Relaxed structures: amorphous Sb30Ga20Ge20S30

A learned potential made each cell by melting and quenching, and DFT then relaxed it at 0 K.

A cell of the glass, with its volume free (20 Ga, 20 Ge, 30 S and 30 Sb atoms), relaxed in r2SCAN+rVV10:
100
Lattice="13.6961 0 0 0 13.6961 0 0 0 13.6961" pbc="T T T"
Ga 11.285 3.709 0.015
S 7.143 9.662 0.074
S 2.691 3.808 0.172
Ga 3.129 8.186 0.241
Sb 4.176 11.967 0.252
S 12.942 4.806 0.975
S 4.638 6.686 1.115
S 8.458 6.871 1.114
Sb 6.934 11.876 1.067
S 9.724 3.138 1.482
Ga 6.474 8.096 1.513
Sb 12.844 9.645 1.638
Sb 10.091 10.579 1.572
Sb 10.893 13.4 1.771
Sb 1.07 0.065 1.905
S 2.56 9.678 1.856
Sb 5.046 1.437 2.139
Ga 9.286 5.113 2.508
Ge 3.53 13 2.558
Ge 12.935 12.05 2.879
Sb 3.924 3.711 3.374
Sb 7.66 1.338 3.512
Sb 1.228 2.263 3.624
S 5.903 8.993 3.642
Sb 7.132 4.153 3.719
Ge 12.804 7.943 3.7
Ge 6.88 11.152 3.698
Ge 12.399 3.293 3.788
Ga 3.538 9.205 3.804
Sb 0.936 5.994 3.974
Ge 10.815 6.439 4.013
Ge 9.218 10.399 4.02
Sb 10.866 1.084 4.326
S 3.355 6.952 4.513
Sb 8.914 7.995 5.02
Ga 3.362 12.581 4.97
S 2.702 10.45 5.473
Sb 12.645 12.676 5.483
Ge 5.748 12.393 5.63
Ge 4.312 2.548 5.784
Ge 6.454 1.179 5.975
Ge 8.302 4.611 6.023
Sb 13.359 9.057 6.02
Ge 10.385 11.301 5.961
Sb 2.067 1.005 6.078
Ge 10.735 5.289 6.245
Sb 12.684 3.427 6.497
Ge 3.157 6.69 6.832
Sb 0.432 6.381 6.88
Sb 6.586 6.442 6.905
Sb 10.72 8.868 7.105
Sb 8.749 12.829 7.3
Ge 8.183 2.593 7.383
Ge 10.678 2.064 7.67
Sb 4.53 4.524 7.687
Sb 5.567 10.686 7.781
Ge 4.13 8.433 8.431
Sb 3.565 12.635 8.506
Sb 10.767 6.422 8.691
Sb 5.129 1.277 9.032
S 2.134 9.285 9.039
Sb 10.919 13.475 8.978
Ga 8.071 6.106 9.115
Sb 13.482 12.14 9.091
Ga 7.772 11.211 9.155
S 12.44 9.905 9.328
S 7.555 3.696 9.42
S 0.592 1.396 9.485
S 11.052 3.435 9.514
S 8.953 9.439 9.815
Sb 2.672 2.796 9.903
Ga 4.958 7.431 10.638
Ga 13.01 2.83 10.694
Ga 9.233 3.229 10.903
S 0.345 4.802 10.916
S 3.342 12.384 10.935
Ga 10.834 9.877 11.017
Ga 2.57 10.246 11.044
S 3.74 5.611 11.11
S 7.221 6.998 11.15
S 7.478 12.245 11.223
Ga 9.594 13.264 11.273
Ga 6.422 0.683 11.36
Ge 13.593 8.193 11.484
Ga 13.423 12.339 11.739
S 9.955 5.001 12.138
S 4.266 9.117 12.137
S 8.603 1.451 12.174
S 11.077 11.82 12.314
S 11.459 8.242 12.428
S 0.76 10.341 12.438
Ge 2.654 1.927 12.478
S 12.125 1.839 12.552
Ga 0.541 0.625 12.944
Ga 7.864 5.616 12.954
Ga 4.57 5.021 13.097
Ga 0.836 5.051 13.103
Ge 4.757 0.799 13.209
S 6.481 3.884 13.339
S 1.097 7.263 13.588

A cell of the glass, with its volume free (20 Ga, 20 Ge, 30 S and 30 Sb atoms), relaxed in r2SCAN+rVV10:
100
Lattice="13.6815 0 0 0 13.6815 0 0 0 13.6815" pbc="T T T"
Ge 11.791 4.691 0.031
S 7.123 11.791 0.042
Sb 11.244 10.687 0.3
Ga 7.077 0.546 0.563
Sb 9.692 0.642 0.881
S 6.082 4.349 0.938
Sb 13.049 2.535 1.055
Sb 0.608 7.04 1.202
Sb 13.666 13.178 1.174
Sb 0.19 10.087 1.347
Ge 6.53 9.944 1.477
Ge 1.391 4.215 1.768
Sb 11.692 6.436 2.118
Ge 5.42 1.026 2.281
Sb 5.228 6.243 2.335
Ge 3.342 2.525 2.387
Sb 8.829 3.685 2.455
Sb 9.114 9.067 2.498
Ga 9.421 12.167 2.464
Ge 1.91 0.447 2.898
Sb 5.37 12.185 3.193
Sb 11.332 2.501 3.374
Ge 1.516 7.062 3.706
S 3.377 8.359 3.748
S 11.508 11.783 3.668
Ge 6.713 2.521 3.779
Ge 4.826 4.197 4.009
Sb 7.297 7.445 4.118
Sb 1.523 4.508 4.43
Ga 3.09 12.581 4.415
Ge 7.706 12.689 4.372
S 0.356 1.037 4.572
Sb 12.254 4.986 4.58
Ga 11.798 0.144 4.779
Sb 9.017 5.271 4.794
Ge 10.171 10.123 4.802
S 13.528 8.046 4.886
S 1.553 11.006 5.277
Sb 8.383 1.356 5.47
Ga 3.182 9.411 5.72
S 4.889 5.58 5.867
Ge 8.449 11.199 6.148
S 3.444 0.144 6.305
Sb 10.552 8.025 6.413
S 5.081 10.366 6.421
Ga 1.363 0.993 6.652
Ga 0.302 7.87 7.09
Sb 7.788 8.732 7.066
Ga 11.594 13.641 7.192
S 1.6 3.089 7.444
S 2.601 7.884 7.401
S 11.443 2.416 7.544
Ga 1.061 11.383 7.493
Sb 5.248 2.471 7.664
Ge 6.047 5.012 7.714
Ge 4.798 12.223 7.794
Sb 8.729 5.332 7.923
S 13.208 9.819 7.957
S 12.775 5.868 8.054
S 0.105 13.399 8.11
Sb 7.621 1.04 8.318
Sb 9.682 12.096 8.345
Ga 13.308 3.602 8.377
Ge 9.957 9.427 8.679
Ge 9.491 2.919 8.83
S 2.82 11.401 9.019
Ga 2.95 9.136 9.324
S 2.71 5.56 9.617
Ga 4.984 6.106 9.582
S 3.799 1.629 9.663
S 5.035 8.424 10.044
Ge 11.729 6.278 10.126
Ga 2.483 3.4 10.332
Sb 11.922 8.896 10.51
S 6.071 11.844 10.457
S 0.194 3.233 10.643
Ge 9.181 5.997 10.55
Ga 7.61 13.481 10.848
S 1.369 8.718 10.957
S 6.243 5.008 11.081
Sb 10.687 2.551 11.19
Sb 8.464 8.622 11.211
Sb 11.78 12.017 11.442
Ga 1.761 6.491 11.571
Ge 13.298 5.267 11.765
Ge 9.854 0.106 11.941
Ga 4.491 1.469 11.9
S 6.725 1.624 12.148
Sb 0.808 13.038 12.058
Ga 4.831 8.335 12.366
Ga 5.154 11.853 12.522
S 3.162 3.235 12.581
Ga 1.467 10.475 12.713
Sb 9.253 4.403 12.812
Ga 4.858 4.823 12.807
Sb 10.584 8.083 12.989
S 3.459 6.658 13.141
S 3.715 13.473 13.14
S 6.837 8.117 13.318
S 3.805 10.148 13.294

A cell of the glass, with its volume free (20 Ga, 20 Ge, 30 S and 30 Sb atoms), relaxed in r2SCAN+rVV10:
100
Lattice="13.6716 0 0 0 13.6716 0 0 0 13.6716" pbc="T T T"
S 11.201 3.771 0.068
S 6.333 7.521 0.12
S 4.235 4.557 0.207
S 1.092 2.548 0.41
S 7.592 4.285 0.414
S 8.827 0.9 0.809
Ga 12.561 5.512 0.826
Sb 11.317 7.784 0.841
Sb 3.206 0.853 1.018
Sb 6.719 11.896 0.98
Ga 9.322 3.06 1.246
Sb 4.635 9.778 1.445
Sb 12.271 0.13 1.494
Ga 7.296 6.196 1.69
Sb 1.174 12.57 1.794
Sb 13.41 9.551 2.099
S 2.818 7.2 2.244
Ga 4.068 5.329 2.369
Ge 9.304 7.164 2.606
Sb 10.977 11.034 2.65
Ga 0.949 3.191 2.661
S 6.199 1.944 2.843
S 13.606 5.326 2.911
S 3.411 10.941 3.154
Sb 5.054 13.415 3.242
S 3.069 3.53 3.427
S 9.599 3.208 3.559
S 5.947 5.686 3.597
Sb 12.965 1.599 3.876
Ga 9.503 9.219 3.876
S 7.364 9.969 4.038
Ge 9.903 5.41 4.263
Ge 2.595 7.432 4.44
Ga 7.596 2.218 4.539
Ge 0.641 8.894 4.638
Sb 1.005 13.092 4.622
Ge 12.296 5.457 4.789
Ga 6.731 12.016 4.829
S 11.578 12.169 4.778
S 8.44 0.024 4.981
Sb 3.39 0.847 5.372
Sb 2.566 4.941 5.706
Sb 4.508 8.918 5.705
Ge 12.784 7.592 6.02
S 10.702 8.65 5.973
Ga 5.264 5.055 6.164
Sb 12.376 3.368 6.476
Ga 10.951 10.879 6.502
Sb 2.089 10.303 6.582
Ge 7.069 3.375 6.661
S 5.785 11.422 6.823
Sb 8.993 5.245 6.896
Ga 3.786 12.518 6.98
Ge 9.021 0.06 7.183
Sb 1.361 2.725 7.328
Sb 7.996 7.863 7.584
S 9.071 11.513 7.635
Ge 11.203 1.132 7.667
Sb 13.445 13.38 7.691
S 2.178 6.343 7.934
Sb 5.276 7.135 7.894
S 12.459 11.107 8.246
Ga 0.06 7.419 8.347
Sb 7.119 1.431 8.605
Ge 11.133 4.601 8.563
Ge 1.41 9.351 9.077
Ga 1.219 4.636 9.227
S 3.474 12.24 9.235
Ge 10.736 2.397 9.742
Sb 4.271 2.293 10.008
S 10.77 8.996 10.093
Ga 10.963 11.357 10.094
Sb 6.857 12.006 10.141
Ge 8.668 7.909 10.219
Ga 0.181 0.143 10.27
Sb 12.74 5.846 10.303
Sb 3.878 9.167 10.304
Ge 2.618 0.26 10.473
S 6.044 5.309 10.712
S 12.874 2.187 10.875
S 2.569 3.902 10.939
Ge 8.265 2.309 10.978
Ge 0.388 10.084 11.311
S 9.525 6.272 11.492
Sb 6.9 9.427 11.532
Ge 9.151 12.249 11.481
S 3.127 7.229 11.582
S 12.879 12.078 11.577
Ga 7.949 4.665 11.727
Ga 12.312 8.199 11.769
Ge 9.665 0.798 12.366
Sb 5.819 1.874 12.423
Ge 5.767 12.905 12.369
Ga 4.979 6.273 12.453
Ge 3.345 12.897 12.559
Sb 2.731 10.336 12.71
Ga 11.922 1.642 12.961
Ga 2.065 4.36 13.139
S 0.656 6.078 13.219
Sb 8.865 10.412 13.429

A cell of the glass, with its volume free (20 Ga, 20 Ge, 30 S and 30 Sb atoms), relaxed in r2SCAN+rVV10:
100
Lattice="13.768 0 0 0 13.768 0 0 0 13.768" pbc="T T T"
Ge 13.125 7.872 0.003
Ge 0.508 3.004 0.171
Sb 1.898 7.206 0.197
Ge 9.222 12.017 0.35
Ga 3.97 12.989 0.271
S 6.12 13.449 0.562
S 0.163 11.593 0.72
Ge 6.882 11.316 0.86
Ga 2.224 10.57 1.27
Ga 13.264 1.043 1.605
Sb 9.998 9.089 1.613
Sb 4.384 3.837 1.706
Ge 10.596 3.813 1.685
Sb 7.361 3.113 1.82
Sb 1.267 4.911 1.777
Sb 8.24 5.827 2.035
Sb 5.356 6.492 2.22
Ge 12.193 7.733 2.244
S 3.341 12.287 2.414
Ge 12.46 5.31 2.653
S 11.307 1.841 2.826
Sb 2.489 8.48 2.751
Ga 12.917 11.328 2.833
Sb 10.282 11.668 2.82
Sb 6.064 9.625 3.043
Ge 0.002 9.098 3.558
S 13.657 13.399 3.665
Sb 8.493 8.165 3.766
Sb 7.967 1.078 3.866
Ga 2.139 13.485 3.933
S 2.374 1.942 4.076
S 5.559 0.389 4.263
Sb 2.173 4.982 4.937
S 5.534 4.064 5.001
Ga 4.3 2.122 5.197
S 6.746 10.774 5.243
Sb 11.72 2.366 5.303
Sb 13.038 5.515 5.328
Sb 9.752 4.612 5.43
Ga 7.609 3.062 5.625
Ge 13.12 8.207 5.74
S 3.253 7.057 5.796
S 2.954 12.18 5.806
Ga 5.27 12.44 5.773
Sb 10.829 9.601 5.913
Ga 5.118 5.916 6.437
S 7.046 7.055 6.355
Sb 10.054 0.311 6.532
Ga 6.634 9.155 7.022
Sb 11.956 12.016 7.314
S 0.427 0.62 7.394
S 3.807 1.782 7.422
Ga 2.493 13.624 7.542
Ga 2.473 4.738 7.561
S 6.247 12.74 7.836
S 7.325 2.599 7.859
Sb 0.866 8.308 7.954
S 4.577 9.43 8.04
Ge 10.163 8.179 8.073
Ga 12.326 4.808 8.31
Sb 9.696 5.011 8.286
S 8.438 9.854 8.378
Ga 5.749 1.171 8.513
S 4.537 5.219 8.562
Ge 9.969 2.172 8.679
Ge 0.701 5.764 8.755
Ga 4.975 11.388 9.251
S 12.207 2.781 9.496
Ga 4.478 7.413 9.51
S 2.969 12.531 9.546
Ga 0.079 1.187 9.575
Sb 12.402 8.842 9.7
Sb 10.856 12.172 10.011
S 2.027 2.413 10.135
S 6.61 7.197 10.218
Sb 8.79 0.295 10.284
Ga 7.588 9.204 10.422
S 5.533 1.041 10.735
S 2.705 7.852 10.795
Sb 0.455 10.82 10.923
Ga 3.347 0.687 10.981
Ga 1.245 5.998 11.096
S 6.322 11.034 11.097
Ge 13.025 13.246 11.146
Sb 12.406 6.564 11.596
S 9.335 8.76 11.816
S 8.455 4.55 11.991
Ge 1.975 3.801 12.082
Ge 10.422 10.678 12.388
Sb 4.634 3.962 12.61
Ge 7.255 2.802 12.8
Sb 11.833 3.311 12.95
S 2.467 0.5 13.029
Ge 12.848 10.144 13.022
Sb 9.352 0.692 13.084
Ge 7.86 6.448 13.118
Sb 5.147 6.794 13.088
Ge 5.584 9.776 13.081
S 3.515 10.871 13.07
Ge 12.01 0.565 13.204

A cell of the glass, with its volume free (20 Ga, 20 Ge, 30 S and 30 Sb atoms), relaxed in r2SCAN+rVV10:
100
Lattice="13.729 0 0 0 13.729 0 0 0 13.729" pbc="T T T"
S 7.667 2.677 0.005
Ga 8.32 0.408 0.308
Sb 10.74 5.809 0.427
Ge 11.399 12.11 0.531
Sb 8.061 6.685 1.065
Sb 4.486 6.777 1.247
S 2.813 13.685 1.365
Ga 1.05 12.131 1.519
Ga 13.195 1.523 1.755
Ga 7.25 4.247 1.793
Ge 0.769 8.182 1.796
S 11.298 2.7 2.109
Ge 0.709 4.468 2.117
S 5.703 1.287 2.33
Sb 2.444 10.102 2.397
S 12.848 13.106 2.422
S 9.092 13.562 2.4
Sb 4.666 4.101 2.455
Ge 2.198 6.33 2.492
Sb 12.12 8.937 2.614
S 1.285 2.342 2.952
Ge 10.947 6.575 3.032
S 5.549 11.527 3.168
Ga 4.334 13.458 3.172
Ga 12.25 4.546 3.295
Ga 7.546 0.99 3.53
S 8.384 3.178 3.671
Sb 8.92 10.198 3.705
Sb 4.864 8.41 4.16
Ge 10.648 1.821 4.326
Ga 9.226 7.581 4.51
Sb 3.288 6.176 4.901
S 7.357 6.151 4.877
Sb 13.253 10.009 5.043
Ge 6.859 11.524 5.002
S 3.431 0.244 5.153
Ga 0.578 2.255 5.221
S 12.279 3.365 5.32
Ge 10.784 10.936 5.536
S 7.259 0.091 5.678
Ga 7.753 4.04 5.724
Sb 3.166 10.228 5.888
Sb 13.169 7.347 6.032
S 2.219 3.419 6.218
Ga 5.166 1.035 6.333
Sb 11.068 13.455 6.276
S 5.619 3.377 6.37
Ga 5.983 7.372 6.408
Sb 0.105 13.725 6.543
Sb 10.423 7.276 6.872
S 9.372 3.494 7.227
Sb 5.736 10.461 7.262
Sb 3.113 7.89 7.531
Sb 9.536 9.874 7.622
Ge 1.873 11.995 7.639
Ga 1.46 3.931 8.232
S 13.089 4.821 8.255
S 4.213 0.737 8.423
S 6.698 6.376 8.399
Ge 0.588 8.029 8.355
Ga 5.75 4.295 8.52
Ge 12.884 1.51 8.759
Ga 9.196 5.534 8.863
S 3.501 4.889 9.068
S 9.422 0.172 9.164
Ga 8.962 2.366 9.217
Sb 0.134 10.456 9.201
Sb 4.332 12.092 9.247
Ge 11.237 9.926 9.64
S 1.142 2.405 9.91
Ge 13.3 6.361 9.863
S 6.759 2.836 10.017
Sb 3.824 8.782 10.277
S 12.877 13.424 10.301
Sb 6.919 12.342 10.394
Sb 10.872 7.395 10.502
Ge 3.419 1.963 10.56
S 10.164 3.396 10.838
Sb 6.753 9.467 10.832
Ge 3.28 6.241 10.986
Ga 10.637 13.306 10.971
S 10.349 11.083 11.379
Ge 1.736 10.159 11.518
S 2.698 13.595 11.545
Ga 8.159 3.845 11.798
Ge 0.979 5.727 11.82
Ga 0.497 0.118 12.107
Sb 7.244 6.287 12.055
Ge 4.785 5.443 12.667
Sb 0.439 8.112 12.89
Ge 6.522 12.766 13.023
S 10.56 0.395 13.119
S 13.589 2.048 13.223
Sb 11.323 8.396 13.155
S 13.655 11.888 13.19
Ga 4.072 12.739 13.356
Sb 4.014 3.035 13.472
Ge 1.392 3.843 13.52
Sb 3.823 10.054 13.572
Sb 6.744 10.137 13.72

A cell of the glass, with its volume free (20 Ga, 20 Ge, 30 S and 30 Sb atoms), relaxed in r2SCAN+rVV10:
100
Lattice="13.7332 0 0 0 13.7332 0 0 0 13.7332" pbc="T T T"
S 5.97 3.214 0.013
Ge 0.119 10.062 0.011
Sb 10.185 8.847 0.056
Sb 7.424 9.635 0.401
Ge 4.942 5.115 0.652
S 11.03 5.318 0.985
S 0.806 4.869 1.145
Ga 13.062 6.617 1.135
Sb 7.157 6.68 1.087
S 9.527 1.763 1.307
Ga 11.459 3.076 1.266
Sb 4.213 9.895 1.456
Ga 3.022 4.875 2.175
Sb 4.321 12.666 2.293
Sb 1.387 10.127 2.355
S 7.657 12.947 2.475
Sb 1.409 12.995 2.476
Ga 9.427 6.17 2.608
Ge 9.758 13.695 2.731
S 2.493 2.698 2.853
S 13.17 7.971 2.901
Sb 11.553 11.714 2.9
S 12.306 2.156 3.192
S 2.987 6.713 3.611
Sb 9.239 10.042 3.647
S 5.931 2.245 3.699
S 9.064 4.071 3.755
Ga 0.563 3.039 4.026
Ga 7.188 0.44 4.362
S 6.301 5.984 4.353
Ga 0.871 7.093 4.444
Sb 10.554 7.637 4.518
Ga 3.786 1.992 4.73
Ga 10.678 2.786 4.713
S 13.54 5.094 4.746
S 9.502 0.785 4.881
Ga 7.046 3.958 4.873
Ga 4.676 12.13 4.979
S 4.354 9.802 5.122
Ge 1.284 12.388 5.092
Ga 4.323 5.899 5.383
Ga 2.079 10.138 5.825
Sb 12.465 12.48 5.779
S 0.597 1.916 5.952
S 6.611 12.785 6.02
Ge 3.131 13.708 6.014
S 3.466 3.886 6.057
S 1.048 8.207 6.366
Sb 9.124 11.203 6.42
S 11.347 3.672 6.691
Sb 8.869 6.827 6.713
Ga 0.044 3.988 6.81
S 6.869 3.047 6.966
Ga 5.356 9.196 7.136
Sb 11.636 10.027 7.186
S 4.617 6.923 7.409
Ge 7.812 9.137 7.422
Sb 11.435 7.189 7.849
Ge 4.717 3.401 8.105
Ge 3.687 1.007 8.201
S 9.466 1.09 8.212
S 2.2 11.076 8.208
Ge 11.469 2.021 8.303
Sb 13.059 13.645 8.393
Ga 8.284 2.924 8.827
Ge 4.384 10.639 8.838
Ge 1.31 4.219 8.912
Ga 3.153 5.963 9.005
Sb 5.49 13.045 9.25
Sb 1.459 1.499 9.647
S 9.562 4.635 9.568
Ge 8.578 9.585 9.771
Ge 12.296 10.287 9.763
Ge 1.032 9.94 9.905
Sb 8.825 12.279 10.002
Ge 11.388 3.46 10.281
S 6.76 2.273 10.377
Sb 10.763 8.203 10.561
Sb 13.287 5.288 10.66
S 4.827 5.523 10.731
Sb 2.161 7.709 10.791
Ge 4.381 9.164 10.845
Sb 11.669 12.715 10.883
Sb 6.901 8.468 11.508
Ga 6.491 4.108 11.681
Ga 10.945 1.645 11.916
Ge 1.596 11.118 12.038
Sb 5.212 12.951 12.098
Sb 8.273 6.016 12.245
S 2.679 3.264 12.264
Sb 1.18 13.663 12.309
Ge 3.345 5.569 12.49
Ga 0.498 3.9 12.725
Ge 3.924 10.686 12.683
Ge 8.587 1.501 12.806
Sb 8.082 12.526 12.784
S 13.328 7.947 13.056
S 12.776 2.12 13.421
Sb 3.531 1.017 13.579
Sb 11.415 11.387 13.727
